Relaxed structures from a DFT study of the gas-phase protolysis Si(CH3)3(N(CH3)2) + HCOOH → Si(CH3)2(N(CH3)2)(OCHO) + CH4

They can include metastable forms and fragments. Learned potentials proposed many of the starting structures.

A free molecule (5 C, 13 H, 1 N, 2 O and 1 Si atoms, singlet), relaxed in ωB97X-D3(BJ):
22
pbc="F F F"
C -0.349 -0.273 2.073
H -0.044 0.774 2.202
H -1.439 -0.321 2.248
H 0.154 -0.876 2.851
N 0.009 -0.755 0.75
C -0.383 -2.135 0.528
H -1.478 -2.273 0.61
H -0.074 -2.475 -0.471
H 0.095 -2.801 1.269
Si 0.365 0.29 -0.549
C 1.389 -0.565 -1.842
H 2.329 -0.943 -1.411
H 0.857 -1.408 -2.307
H 1.64 0.147 -2.644
C 1.143 1.871 0.037
H 0.451 2.466 0.65
H 2.05 1.666 0.626
H 1.435 2.48 -0.834
O -1.031 0.706 -1.47
C -2.075 1.308 -0.912
H -2.887 1.48 -1.649
O -2.157 1.637 0.246
